Relaxed structures: amorphous SiO2/HfO2 with an oxide layer of 75% Na and 25% Nb

Each slab has the added oxide between SiO2 below and HfO2 above. Learned potentials melted, quenched and relaxed it. DFT then relaxed only its middle, for up to 12 steps.

A slab (Hf24Na6Nb2O104Si24), relaxed in r2SCAN:
160
Lattice="10.5 0 0 0 10.5 0 0 0 29" pbc="T T F"
O 4.412 6.795 5.449
O 7.144 5.593 5.55
O 6.762 8.245 5.589
O 9.366 8.758 5.597
O 7.743 0.365 5.783
O 1.712 7.989 5.779
O 9.973 4.476 6.032
O 1.966 5.513 5.985
Si 6.051 6.814 5.964
Si 2.872 6.86 6.17
Si 7.913 9.271 6.178
O 7.751 3.126 6.328
Si 8.308 4.665 6.354
Si 0.274 8.526 6.417
O 5.55 1.588 6.459
Si 7.18 1.645 6.658
Si 0.908 4.649 6.891
O 0.64 10.018 6.908
O 3.124 0.401 7.009
O 1.903 3.441 7.414
Si 4.538 0.977 7.577
O 5.881 6.712 7.576
O 10.245 7.582 7.617
O 3.268 7.054 7.747
O 8.402 5.485 7.751
O 7.734 9.245 7.826
Si 1.796 0.036 7.879
O 4.245 4.676 7.952
O 7.498 1.3 8.236
O 0.429 5.288 8.323
Si 4.544 6.226 8.334
Si 3.195 3.532 8.426
Si 9.655 6.299 8.402
O 5.365 10.351 8.427
O 4.045 2.17 8.535
O 1.057 1.199 8.774
Si 6.973 10.341 8.785
O 2.264 9.379 8.925
O 4.683 6.519 9.898
O 9.467 6.823 9.909
O 2.865 3.736 10.007
Si 0.44 1.211 10.315
O 7.182 10.076 10.338
Si 2.155 9.373 10.547
O 9.511 0.571 10.713
O 0.426 2.763 10.755
O 0.957 5.507 10.935
O 1.188 8.127 10.927
Si 0.144 6.906 11.034
O 1.524 0.273 11.109
Na 5.249 0.695 11.118
O 3.678 9.351 11.125
Si 8.045 0.456 11.503
Si 3.455 3.478 11.527
Si 4.922 6.222 11.458
Si 0.752 4.062 11.641
O 7.273 1.791 11.743
O 4.522 4.687 11.767
O 6.439 6.479 11.905
O 4.033 2.141 12.081
O 4.016 7.193 12.411
O 2.134 3.833 12.475
O 9.881 6.927 12.458
Si 4.092 8.82 12.636
O 10.036 4.24 12.681
Na 6.385 3.374 12.943
O 8.061 10.004 12.851
O 5.511 9.54 13.013
Si 9.521 5.63 13.348
O 2.812 9.224 13.531
O 7.976 5.361 13.611
Si 6.682 6.356 13.552
Na 2.754 1.078 13.774
Si 6.955 9.411 13.954
Na 3.151 5.451 14.055
O 7.193 7.793 14.088
O 5.501 5.576 14.248
O 10.3 5.795 14.751
O 4.688 8.406 15.204
O 7.131 10.096 15.404
Nb 2.968 8.625 15.455
Na 10.066 1.279 15.782
O 2.351 6.864 15.785
O 1.066 3.324 15.902
O 8.679 3.366 15.926
O 2.146 10.307 15.89
Nb 10.135 4.482 16.102
Na 4.941 6.317 16.193
O 8.568 1.324 17.518
O 6.087 1.582 17.539
O 8.888 5.376 17.459
O 3.365 8.557 17.538
O 3.318 1.579 17.641
O 3.377 4.947 17.578
O 6.277 5.013 17.636
O 6.084 8.302 17.64
O 8.593 8.435 17.564
Hf 7.353 10.141 17.625
Hf 7.409 3.114 17.744
O 0.819 5.062 17.654
O 0.903 8.492 17.735
O 0.788 1.472 17.761
Hf 2.178 6.774 17.927
Hf 2.169 3.229 17.963
Hf 2.124 10.344 17.969
Hf 7.467 6.79 18.101
Hf 4.783 1.514 19.119
O 8.886 3.293 19.124
Hf 4.802 4.949 19.147
Hf 9.894 1.416 19.17
Hf 4.774 8.536 19.158
Hf 9.984 8.534 19.151
Hf 10.014 5.07 19.252
O 3.673 6.759 19.305
O 8.804 10.193 19.317
O 3.65 3.264 19.442
O 6.153 10.237 19.447
O 3.624 10.262 19.385
O 6.197 3.23 19.557
O 0.917 3.338 19.6
O 0.922 6.69 19.607
O 8.849 6.776 19.57
O 0.839 10.25 19.64
O 6.161 6.72 19.666
O 5.011 1.501 21.295
O 10.265 1.5 21.27
O 5.01 5.001 21.293
O 10.263 4.999 21.27
O 5.01 8.5 21.294
O 10.263 8.499 21.27
O 2.293 1.493 21.48
O 7.538 1.503 21.478
O 2.292 4.995 21.477
O 7.537 5 21.479
O 2.292 8.496 21.48
O 7.535 8.501 21.481
Hf 1.178 3.244 21.756
Hf 6.422 3.25 21.776
Hf 1.177 6.746 21.756
Hf 6.422 6.749 21.776
Hf 1.178 10.245 21.758
Hf 6.422 10.251 21.776
Hf 3.758 1.494 22.878
Hf 9.015 1.5 22.858
Hf 3.757 4.995 22.875
Hf 9.015 4.998 22.858
Hf 3.758 8.494 22.877
Hf 9.014 8.499 22.858
O 10.308 3.246 23.226
O 10.307 6.75 23.225
O 10.305 10.249 23.226
O 2.61 3.245 23.293
O 5.053 3.248 23.252
O 7.868 3.251 23.294
O 2.61 6.744 23.294
O 5.053 6.746 23.251
O 7.868 6.749 23.292
O 2.61 10.244 23.298
O 5.053 10.248 23.25
O 7.867 10.252 23.293

A slab (Hf24Na6Nb2O104Si24), relaxed in r2SCAN:
160
Lattice="10.5 0 0 0 10.5 0 0 0 28" pbc="T T F"
O 4.008 6.889 5.1
O 0.987 2.714 5.238
O 1.86 5.415 5.226
O 1.375 8.033 5.284
O 0.278 0.039 5.43
O 5.607 4.732 5.47
O 6.736 7.254 5.485
O 9.162 8.438 5.638
Si 2.464 6.873 5.697
O 5.872 1.86 5.821
Si 5.41 6.345 5.794
Si 0.933 4.253 5.859
Si 0.179 8.973 5.937
O 9.908 4.815 5.965
Si 1.073 1.298 6.089
O 6.916 9.828 6.083
O 2.594 0.757 6.311
Si 6.163 3.413 6.287
O 7.766 3.491 6.306
Si 7.649 8.38 6.275
Si 6.219 0.589 6.818
Si 8.824 4.387 7.105
O 2.664 7.051 7.316
O 1.383 4.031 7.389
O 5.21 6.527 7.392
O 4.829 0.07 7.514
O 0.377 8.959 7.535
O 0.527 1.597 7.619
Si 3.307 0.58 7.766
O 5.564 3.476 7.788
O 8.032 5.595 7.785
O 7.292 1.156 7.93
O 7.77 8.082 7.886
Si 3.836 6.4 8.243
O 9.531 3.603 8.346
O 3.392 2.081 8.388
Si 0.557 3.048 8.368
O 3.46 4.846 8.366
Si 4.21 3.451 8.652
O 2.446 10.055 8.728
Si 8.02 6.8 8.831
Si 1.097 9.171 8.967
Si 7.039 1.244 9.514
O 1.466 7.68 9.522
O 9.456 6.849 9.568
O 4.222 7.024 9.683
O 1.145 2.99 9.87
O 6.857 6.563 9.886
O 5.457 1.107 10.031
O 0.087 9.736 10.155
O 7.803 0.078 10.286
O 7.168 2.721 10.256
O 4.558 3.566 10.26
Si 0.351 6.851 10.358
O 0.926 5.393 10.665
Si 5.567 7.145 10.692
Si 5.636 2.522 10.855
O 5.901 8.738 10.918
Si 0.67 3.866 11.196
Na 3.333 5.418 11.307
Si 7.143 9.614 11.438
Si 10.037 9.168 11.64
O 9.846 3.332 11.782
O 0.201 7.658 11.757
O 8.46 8.76 11.776
O 5.272 6.342 12.002
O 5.614 2.398 12.447
O 1.806 3.751 12.402
O 6.656 10.456 12.742
Na 0.477 1.568 12.945
O 10.485 9.992 12.886
Na 8.175 3.814 12.951
O 2.615 6.078 13.428
Si 6.322 1.327 13.535
Na 1.498 8.008 13.54
Si 2.161 4.62 13.787
O 9.042 5.716 13.861
Na 4.751 6.367 14.09
O 7.549 1.953 14.287
O 3.561 3.737 14.252
O 5.051 1.03 14.564
Na 8.98 9.992 14.694
O 2.145 1.168 15.05
O 1.167 4.412 15.029
Nb 3.65 2.162 15.225
Nb 9.051 6.726 15.264
O 7.474 7.811 15.256
O 0.06 7.91 15.251
O 7.958 5.715 16.678
O 5.046 2.652 16.767
O 2.567 2.792 16.822
O 2.407 6.335 16.821
O 7.659 9.928 16.836
O 10.354 6.131 16.918
O 5.341 6.25 16.877
O 2.37 9.648 16.888
O 5.165 9.77 16.949
O 10.364 9.946 16.895
O 0.015 2.697 16.978
O 7.601 2.755 17.002
Hf 6.461 8.144 17.022
Hf 1.237 0.96 17.145
Hf 1.228 4.507 17.056
Hf 1.161 7.998 17.116
Hf 6.508 1.013 17.287
Hf 6.543 4.456 17.325
Hf 9.12 2.726 18.443
Hf 3.814 6.295 18.359
O 7.957 7.908 18.359
Hf 3.772 9.671 18.43
Hf 9.065 9.787 18.395
Hf 3.806 2.771 18.498
Hf 9.073 6.143 18.489
O 2.689 1.007 18.59
O 2.689 4.521 18.582
O 2.676 7.962 18.702
O 7.938 1 18.752
O 7.86 4.514 18.841
O 5.215 8.003 18.842
O 10.452 7.998 18.804
O 10.469 0.999 18.894
O 5.236 1.074 18.885
O 5.202 4.429 18.854
O 10.441 4.488 18.858
O 9.316 2.748 20.548
O 9.319 6.25 20.545
O 9.316 9.759 20.545
O 4.065 2.745 20.559
O 4.065 6.244 20.559
O 4.062 9.752 20.56
O 1.348 6.246 20.747
O 6.593 6.249 20.745
O 6.591 9.749 20.746
O 1.347 2.749 20.751
O 6.593 2.746 20.753
O 1.345 9.751 20.752
Hf 0.231 1.001 21.033
Hf 5.477 0.998 21.042
Hf 0.233 4.497 21.03
Hf 5.48 4.497 21.039
Hf 0.235 7.998 21.028
Hf 5.479 7.998 21.04
Hf 2.817 2.746 22.145
Hf 8.071 2.747 22.136
Hf 2.816 6.244 22.143
Hf 8.07 6.249 22.13
Hf 2.815 9.748 22.146
Hf 8.068 9.749 22.131
O 4.113 0.997 22.521
O 9.365 1.001 22.508
O 4.114 4.493 22.515
O 9.364 4.5 22.501
O 4.114 7.996 22.515
O 9.366 8.001 22.498
O 1.669 0.999 22.566
O 6.923 0.996 22.564
O 1.669 4.498 22.566
O 6.924 4.501 22.561
O 1.672 7.995 22.561
O 6.925 8 22.559

A slab (Hf24Na6Nb2O104Si24), relaxed in r2SCAN:
160
Lattice="10.5 0 0 0 10.5 0 0 0 29" pbc="T T F"
O 7.545 0.778 5.474
O 10.329 0.141 5.59
O 1.851 8.677 5.702
O 4.796 1.503 5.818
O 2.401 5.958 5.92
O 2.276 0.732 5.968
O 6.737 3.185 5.986
Si 8.825 0.057 6.202
Si 6.364 1.635 6.231
O 4.416 7.71 6.203
O 8.548 8.969 6.197
Si 1.202 10.078 6.295
O 6.147 5.694 6.398
Si 2.773 7.508 6.355
O 2.776 3.269 6.478
Si 3.366 1.736 6.585
O 0.393 4.509 6.934
Si 2.027 4.667 6.888
Si 6.69 4.343 7.098
O 9.346 6.672 7.139
Si 5.548 6.995 7.159
Si 8.456 7.984 7.463
O 8.212 4.478 7.641
O 8.913 0.657 7.735
Si 9.656 5.201 7.75
O 6.854 7.806 7.671
O 6.475 1.238 7.813
O 0.888 9.844 7.886
O 2.497 7.604 7.955
O 3.584 1.217 8.1
O 5.593 3.934 8.241
O 2.55 5.073 8.376
O 4.798 6.534 8.52
Si 7.773 1.135 8.797
O 9.142 8.653 8.768
Si 3.217 6.475 8.866
Si 0.05 9.358 9.188
O 10.115 5.268 9.297
O 8.312 2.508 9.478
Si 3.878 1.244 9.685
Si 5.401 3.715 9.825
O 7.359 0.17 10.018
O 5.226 2.111 10.051
O 0.929 8.376 10.141
O 10.271 0.029 10.263
O 2.683 2.099 10.378
O 4.065 4.38 10.434
O 2.821 6.712 10.418
O 4.065 10.294 10.393
O 6.701 4.235 10.624
O 1.345 4.154 10.808
Si 10.465 4.934 10.814
Si 7.987 3.281 10.872
Si 2.805 3.576 11.091
Si 1.538 7.334 11.2
O 9.192 4.169 11.453
Si 7.338 0.499 11.605
O 0.275 6.331 11.563
Si 10.167 0.27 11.88
O 7.528 2.118 11.926
O 0.011 1.822 12.038
Si 4.376 10.209 12.022
O 5.956 0.087 12.274
O 8.633 10.328 12.288
O 2.986 3.398 12.672
O 1.947 7.725 12.705
O 4.271 8.736 12.666
O 3.478 0.792 12.752
O 0.628 10.165 13.038
Hf 1.717 1.86 13.183
O 7.741 6.41 13.25
Na 10.015 7.171 13.639
Na 5.29 2.009 13.72
Si 3.151 8.216 13.744
Na 8.85 2.23 13.903
O 0.462 3.266 14.093
O 6.584 3.962 14.674
O 2.619 9.35 14.733
Nb 7.58 5.586 14.784
O 3.665 7.108 14.791
Na 4.205 4.82 14.869
O 1.861 1.262 15.021
O 2.041 5.257 15.117
O 9.437 5.387 15.213
Hf 0.717 9.981 15.238
O 9.372 0.364 15.331
O 6.867 1.251 15.279
Nb 0.524 4.365 15.588
O 0.534 8.029 15.676
O 4.38 2.421 15.865
O 6.636 6.708 15.907
Na 5.541 8.803 15.932
Si 8.03 0.588 16.218
Hf 2.091 6.99 16.343
Hf 6.258 2.889 16.524
Hf 2.998 1.327 16.753
O 0.746 3.063 16.888
O 7.601 9.724 16.959
O 1.149 0.094 17.133
O 4.943 4.675 17.191
O 4.173 10.357 17.235
O 8.119 1.827 17.303
O 7.647 4.35 17.345
O 0.92 5.61 17.398
Hf 6.538 6.108 17.912
O 2.937 7.813 17.866
O 5.679 7.904 18.255
O 2.745 2.462 18.411
O 8.145 7.14 18.512
O 5.988 2.57 18.553
Hf 0.906 3.945 18.761
Hf 7.537 8.99 18.842
Hf 4.123 9.158 18.826
Hf 8.181 3.158 18.925
Hf 4.345 3.783 18.915
Hf 0.582 0.461 18.971
Na 10.378 7.063 19.034
O 10.094 2.204 19.059
O 9.45 9.925 19.323
O 9.55 4.668 19.38
O 2.584 4.826 19.456
O 5.943 5.03 19.519
O 5.949 10.074 19.488
O 2.43 10.234 19.482
O 0.745 3.556 21.08
O 4.246 3.556 21.078
O 7.748 3.558 21.076
O 0.738 8.807 21.073
O 4.247 8.806 21.073
O 7.757 8.808 21.073
O 0.745 0.834 21.267
O 4.246 0.831 21.269
O 7.748 0.834 21.264
O 0.744 6.082 21.269
O 4.245 6.081 21.27
O 7.746 6.083 21.265
Hf 2.493 4.966 21.563
Hf 5.996 4.967 21.56
Hf 9.494 4.965 21.561
Hf 2.493 10.22 21.556
Hf 5.999 10.219 21.555
Hf 9.496 10.215 21.558
Hf 0.745 2.3 22.662
Hf 4.247 2.303 22.66
Hf 7.748 2.301 22.658
Hf 0.743 7.554 22.657
Hf 4.246 7.553 22.656
Hf 7.748 7.553 22.656
O 2.496 3.596 23.035
O 5.998 3.595 23.031
O 9.492 3.593 23.034
O 2.492 8.846 23.024
O 5.998 8.846 23.024
O 9.496 8.845 23.036
O 2.495 1.154 23.084
O 5.997 1.154 23.083
O 9.496 1.15 23.085
O 2.494 6.407 23.085
O 5.996 6.405 23.083
O 9.493 6.402 23.085

A slab (Hf24Na6Nb2O104Si24), relaxed in r2SCAN:
160
Lattice="10.5 0 0 0 10.5 0 0 0 28" pbc="T T F"
O 3.939 5.173 5.042
O 6.318 6.711 5.019
O 8.316 8.392 5.198
O 9.181 1.003 5.339
O 1.421 1.264 5.273
O 1.202 4.577 5.337
O 3.978 0.631 5.474
O 8.992 4.563 5.535
O 10.44 6.802 5.545
O 5.67 9.144 5.506
O 0.269 9.429 5.474
O 6.534 1.057 5.698
Si 5.37 5.598 5.711
Si 6.825 8.054 5.78
Si 0.126 0.5 5.856
O 6.305 4.277 5.867
Si 2.709 4.539 5.93
Si 9.786 8.22 5.904
Si 10.389 5.257 6.018
Si 5.329 0.082 6.148
Si 2.78 1.459 6.142
O 3.137 3.019 6.227
Si 7.97 1.132 6.42
Si 7.769 4.099 6.525
O 8.038 2.604 7.056
O 4.993 6.322 7.111
O 2.613 5.385 7.314
O 7.034 8.044 7.409
O 0.086 0.824 7.469
O 9.595 8.329 7.519
O 8.042 10.459 7.532
O 2.591 0.856 7.643
O 10.423 5.112 7.653
O 5.168 0.045 7.771
O 7.86 4.992 7.875
Si 8.206 8.943 8.098
Si 3.793 6.082 8.154
Si 1.27 0.757 8.57
Si 9.235 4.966 8.744
O 3.73 7.563 8.819
Si 4.984 0.786 9.216
O 4.187 4.96 9.224
O 9.314 3.473 9.333
O 4.215 2.205 9.367
O 1.407 9.912 9.505
O 0.902 1.908 9.664
O 8.095 8.824 9.676
O 6.455 0.912 9.889
O 9.184 5.977 10.01
O 4.197 10.07 9.96
Si 4.232 8.455 10.08
Si 4.239 3.671 10.229
Si 9.988 2.42 10.309
O 8.991 1.168 10.58
O 5.71 8.081 10.679
O 5.754 3.682 10.783
Si 7.246 8.539 11.013
Si 1.803 9.43 11.021
Si 7.472 0.956 11.137
O 2.959 8.224 11.072
O 3.14 3.837 11.346
Si 8.675 5.922 11.574
O 10.37 3.175 11.667
O 7.686 4.731 11.933
O 7.984 7.376 11.876
O 0.64 8.788 11.936
O 7.359 9.95 11.857
O 2.321 0.072 12.054
Na 1.936 2.236 12.073
Na 1.573 6.639 12.118
O 7.141 2.081 12.233
Si 6.488 3.625 12.225
O 10.007 5.626 12.513
Si 10.226 4.054 13.047
O 5.583 3.855 13.491
Na 3.377 4.515 13.545
O 0.223 0.923 13.667
Nb 1.229 9.925 13.654
O 1.084 3.724 13.875
O 9.093 3.518 14.037
Na 8.533 9.632 14.033
O 2.339 6.941 14.348
O 0.119 8.612 14.555
O 2.483 10.266 14.945
Na 5.356 2.344 15.079
Hf 10.349 2.353 15.189
O 8.857 1.07 15.519
Na 4.385 7.302 15.596
Nb 1.093 7.232 15.652
O 7.417 8.902 16.052
O 9.853 6.603 16.461
O 1.185 1.645 16.619
O 1.676 5.665 16.695
O 6.683 1.967 16.849
O 9.952 3.597 16.802
O 3.988 1.674 16.902
O 1.562 8.578 16.888
O 4.165 9.161 16.88
Hf 2.718 0.147 17.033
Hf 7.924 0.171 17.021
O 4.547 5.486 17.107
Hf 8.168 7.48 17.249
O 7.56 5.367 17.329
Hf 8.01 3.348 17.526
O 9.236 9.245 17.818
O 8.993 1.456 18.247
Hf 2.868 5.409 18.322
Hf 10.403 5.391 18.277
O 6.404 0.028 18.45
Hf 5.223 1.874 18.446
O 6.521 7.452 18.433
Hf 0.372 2.155 18.452
O 1.192 0.112 18.62
Hf 5.819 5.459 18.593
Hf 5.108 8.944 18.554
O 1.35 3.967 18.706
Hf 0.461 8.675 18.663
O 6.52 3.528 18.863
O 1.31 6.811 18.89
O 3.894 0.18 19.029
O 4.016 3.811 19.046
O 9.275 7.066 19.009
O 9.262 3.83 19.105
O 4.018 7.055 19.078
O 5.179 1.924 20.676
O 10.428 1.924 20.674
O 5.179 5.429 20.676
O 10.429 5.433 20.672
O 5.18 8.93 20.675
O 10.431 8.931 20.673
O 2.652 1.934 20.869
O 7.901 1.935 20.869
O 2.652 5.433 20.87
O 7.9 5.434 20.868
O 2.652 8.932 20.869
O 7.903 8.932 20.869
Hf 3.767 0.183 21.159
Hf 9.017 0.183 21.157
Hf 3.766 3.684 21.162
Hf 9.015 3.685 21.159
Hf 3.767 7.184 21.159
Hf 9.017 7.183 21.157
Hf 1.181 1.93 22.258
Hf 6.432 1.931 22.26
Hf 1.18 5.432 22.258
Hf 6.432 5.432 22.26
Hf 1.181 8.932 22.258
Hf 6.433 8.931 22.259
O 5.139 0.184 22.631
O 10.388 0.183 22.63
O 5.138 3.682 22.633
O 10.389 3.684 22.628
O 5.138 7.186 22.632
O 10.388 7.184 22.63
O 2.329 0.182 22.682
O 7.58 0.182 22.682
O 2.329 3.682 22.686
O 7.58 3.684 22.686
O 2.329 7.182 22.683
O 7.58 7.181 22.684

A slab (Hf24Na6Nb2O104Si24), relaxed in r2SCAN:
160
Lattice="10.5 0 0 0 10.5 0 0 0 29" pbc="T T F"
O 1.486 5.811 5.364
O 2.027 2.975 5.62
O 1.448 0.438 5.658
O 0.643 8.482 5.721
O 9.312 0.175 6.039
O 3.98 1.221 6.036
O 10.128 4.132 6.117
Si 1.259 4.335 6.078
O 6.756 0.891 6.201
Si 1.515 7.2 6.274
O 5.111 9.277 6.282
Si 0.287 9.986 6.28
Si 2.407 1.551 6.354
O 3.102 7.544 6.487
Si 5.26 0.381 6.606
Si 8.188 0.898 7.013
Si 4.492 8.036 7.165
O 8.543 2.497 7.34
O 7.865 5.227 7.294
Si 9.067 4.085 7.373
O 5.612 6.841 7.361
O 1.867 4.511 7.581
O 0.76 6.857 7.68
O 0.387 9.993 7.903
O 2.063 1.444 7.984
O 5.217 0.581 8.207
Si 6.961 6.324 8.159
O 8.077 10.421 8.358
Si 0.943 5.465 8.501
O 10.018 4.666 8.624
O 7.754 7.709 8.592
O 4.125 8.691 8.622
Si 0.948 0.635 8.905
O 10.44 1.834 9.323
Si 7.731 9.16 9.313
Si 4.861 9.972 9.315
O 6.655 5.443 9.517
O 1.62 5.853 9.871
O 6.253 9.423 9.987
O 8.383 3.423 10.165
O 1.374 10.271 10.212
O 4.014 0.272 10.421
O 8.816 9.061 10.495
Si 9.741 2.615 10.568
Si 7.225 4.462 10.706
O 6.012 3.581 11.347
O 0.318 3.501 11.402
Si 1.447 6.345 11.396
O 9.281 1.399 11.51
O 2.019 7.888 11.495
Si 1.519 9.445 11.618
O 2.675 2.437 11.665
Si 3.505 1.042 11.773
O 7.923 5.368 11.84
O 10.391 6.364 11.799
Si 9.026 9.049 12.089
O 2.216 5.148 12.191
Si 1.684 3.598 12.303
O 0.084 9.384 12.38
O 2.594 10.358 12.465
O 4.882 1.371 12.572
Si 9.053 6.146 12.717
Si 5.809 2.768 12.777
O 8.5 7.713 12.815
O 8.029 10.132 12.805
Si 8.541 1.186 12.914
Na 5.793 9.371 12.898
O 7.292 2.15 13.089
O 1.441 3.355 13.868
O 5.344 3.603 14.003
O 9.58 1.329 14.108
O 9.216 5.596 14.168
O 4.952 7.921 14.311
Na 7.334 4.457 14.838
Na 8.471 8.016 15.266
Si 1.529 3.507 15.489
Na 4.966 0.966 15.93
Na 4.492 4.233 15.882
Nb 9.294 1.408 16.021
O 7.808 2.448 16.049
O 2.789 2.639 16.043
Nb 5.341 7.644 16.012
O 1.569 5.006 16.124
O 6.846 6.439 16.05
O 0.242 2.753 16.181
Na 9.963 5.626 16.224
O 6.16 9.436 16.183
O 8.775 10.096 16.188
O 4.033 6.27 16.445
O 9.022 7.408 17.593
Hf 2.502 6.169 17.712
O 1.292 7.89 17.708
O 3.931 8.347 17.718
O 1.072 0.627 17.805
O 6.324 1.045 17.848
O 6.139 4.331 17.768
Hf 7.376 9.778 17.831
O 3.62 0.756 17.882
O 8.762 4.41 17.86
O 8.915 1.25 18.006
Hf 2.338 2.354 18.066
O 3.24 4.241 18.104
Hf 7.416 6.079 18.109
O 6.52 7.907 18.107
Hf 7.406 2.753 18.253
Hf 2.314 9.557 18.295
O 0.73 5.82 18.985
Hf 10.17 7.709 19.17
O 0.689 2.693 19.259
Hf 10.222 0.703 19.419
Hf 4.791 4.412 19.396
Hf 4.94 0.902 19.451
Hf 9.998 4.331 19.457
Hf 4.984 7.947 19.456
O 8.812 9.573 19.514
O 5.992 6.067 19.63
O 6.058 9.739 19.61
O 5.944 2.701 19.712
O 3.467 6.297 19.651
O 0.817 9.467 19.692
O 3.415 2.466 19.857
O 8.622 2.74 19.933
O 8.755 6.146 19.863
O 3.504 9.604 19.93
O 4.6 0.873 21.52
O 9.847 0.883 21.508
O 4.604 4.376 21.517
O 9.848 4.38 21.511
O 4.604 7.868 21.523
O 9.851 7.877 21.512
O 2.073 0.868 21.704
O 7.319 0.883 21.711
O 2.073 4.368 21.705
O 7.321 4.385 21.716
O 2.077 7.867 21.71
O 7.322 7.88 21.715
Hf 3.189 2.62 21.997
Hf 8.435 2.632 21.996
Hf 3.191 6.116 22
Hf 8.437 6.132 22
Hf 3.19 9.619 22.002
Hf 8.434 9.632 21.995
Hf 0.6 0.871 23.092
Hf 5.851 0.878 23.105
Hf 0.601 4.368 23.095
Hf 5.85 4.378 23.107
Hf 0.602 7.869 23.096
Hf 5.852 7.875 23.109
O 1.749 2.617 23.518
O 4.557 2.628 23.474
O 6.999 2.629 23.527
O 9.807 2.628 23.468
O 1.746 6.115 23.519
O 4.554 6.12 23.482
O 6.999 6.132 23.533
O 9.805 6.126 23.474
O 1.744 9.618 23.519
O 4.553 9.625 23.481
O 6.996 9.629 23.524
O 9.804 9.632 23.466

A slab (Hf24Na6Nb2O104Si24), relaxed in r2SCAN:
160
Lattice="10.5 0 0 0 10.5 0 0 0 29" pbc="T T F"
O 3.78 10.468 5.444
O 1.109 0.936 5.522
O 9.047 0.356 5.733
O 6.567 9.819 5.702
O 8.426 7.992 5.861
Si 2.573 0.771 6.203
Si 8.095 9.594 6.235
Si 10.237 1.318 6.357
O 10.096 2.97 6.368
O 6.473 6.124 6.359
Si 5.128 10.182 6.368
O 3.135 2.263 6.542
O 8.878 5.301 6.606
Si 7.968 6.648 6.716
O 5.051 3.951 6.887
O 5.435 1.147 7.05
Si 4.541 2.48 7.338
Si 9.962 4.317 7.33
O 4.681 8.892 7.253
Si 5.628 5.337 7.51
O 0.673 5.413 7.609
O 2.347 10.496 7.639
O 8.275 9.634 7.847
O 10.433 0.871 7.912
O 2.32 7.533 8.028
O 4.578 6.407 8.118
O 7.896 7.128 8.286
Si 3.906 7.888 8.267
Si 0.96 6.769 8.503
O 10.276 7.886 8.491
Si 1.273 0.52 8.743
O 6.603 4.826 8.709
O 9.624 3.639 8.777
Si 8.754 8.41 8.799
O 4.354 2.448 8.944
O 1.9 1.829 9.5
O 4.383 8.322 9.738
O 0.813 9.959 9.891
Si 3.45 1.73 10.125
O 1.148 6.414 10.077
Na 5.79 10.175 10.142
Si 9.075 3.528 10.253
Si 6.692 5.161 10.311
O 8.35 8.567 10.343
O 3.746 0.232 10.415
O 8.072 2.251 10.492
O 8.265 4.876 10.687
O 6.142 6.64 10.729
Si 4.742 7.409 11.033
O 10.41 3.141 11.059
O 5.78 4.185 11.18
O 3.496 6.424 11.305
O 3.796 2.59 11.511
Si 1.91 6.779 11.461
Si 0.91 9.771 11.496
O 7.574 10.477 11.746
O 1.804 8.419 11.807
Si 7.801 1.565 11.944
Si 8.44 9.103 11.88
O 1.092 0.803 12.15
O 9.986 9.373 12.163
Si 0.193 2.183 12.315
Si 5.149 3.166 12.258
O 4.859 8.439 12.268
O 6.403 2.074 12.533
O 1.37 5.764 12.557
O 9.164 1.777 12.86
O 7.816 8.233 13.072
O 0.97 3.165 13.307
O 4.8 3.633 13.717
Na 2.987 1.968 13.796
Si 1.084 4.761 13.808
Nb 4.173 8.622 14.076
O 10.183 5.202 14.399
O 3.728 10.293 14.425
O 2.878 7.426 14.585
Si 7.4 8.159 14.673
Na 4.441 5.442 14.845
O 5.787 7.907 14.786
O 2.229 4.76 14.925
Na 6.371 2.819 15.217
Na 9.898 2.247 15.299
O 8.132 6.987 15.427
O 7.63 9.639 15.357
O 1.712 2.111 15.634
O 8.245 3.791 15.874
Hf 9.144 5.398 16.098
Na 2.278 0.035 16.3
Hf 2.195 6.936 16.569
Hf 2.135 3.539 16.785
O 3.577 8.423 16.941
O 8.903 1.207 17.049
O 6.147 1.289 17.041
O 0.705 5.184 16.991
O 3.511 5.25 16.956
O 0.797 8.335 16.965
Nb 7.514 10.481 17.086
O 3.514 2.189 17.887
O 0.741 2.17 18.122
O 6.102 9.174 18.1
O 8.809 9.159 18.087
O 5.856 5.545 18.152
O 8.984 5.571 18.155
O 2.198 6.727 18.651
Hf 4.081 9.021 18.724
Hf 0.35 9.002 18.784
O 2.199 10.119 18.843
Hf 9.214 1.988 18.934
Hf 3.944 5.427 18.892
Hf 5.768 1.984 18.969
O 7.47 3.163 19.022
Hf 0.486 5.437 19.047
O 2.194 4.105 19.085
O 7.473 0.641 19.192
Hf 2.221 1.752 19.29
Hf 7.346 5.253 19.267
Hf 7.446 8.921 19.573
O 10.11 0.281 19.686
O 4.647 0.363 19.664
O 4.826 3.68 19.713
O 9.965 3.752 19.732
O 4.518 7.328 19.683
O 10.327 7.308 19.684
O 7.617 7.107 19.95
O 0.898 1.991 21.286
O 6.151 1.991 21.292
O 0.901 5.487 21.284
O 6.15 5.493 21.293
O 0.9 8.988 21.286
O 6.153 8.988 21.29
O 3.625 1.994 21.488
O 8.871 1.992 21.48
O 3.623 5.495 21.486
O 8.873 5.495 21.479
O 3.623 8.996 21.488
O 8.875 8.992 21.48
Hf 4.739 0.244 21.779
Hf 9.988 0.244 21.768
Hf 4.739 3.746 21.777
Hf 9.988 3.743 21.766
Hf 4.737 7.246 21.778
Hf 9.989 7.243 21.767
Hf 2.152 1.993 22.872
Hf 7.405 1.991 22.874
Hf 2.151 5.491 22.872
Hf 7.406 5.493 22.873
Hf 2.15 8.992 22.874
Hf 7.407 8.99 22.874
O 0.859 0.243 23.241
O 6.113 0.242 23.249
O 0.858 3.744 23.24
O 6.112 3.745 23.249
O 0.858 7.243 23.241
O 6.111 7.248 23.248
O 3.299 0.244 23.303
O 8.554 0.242 23.295
O 3.3 3.743 23.3
O 8.552 3.743 23.292
O 3.297 7.243 23.301
O 8.555 7.241 23.297
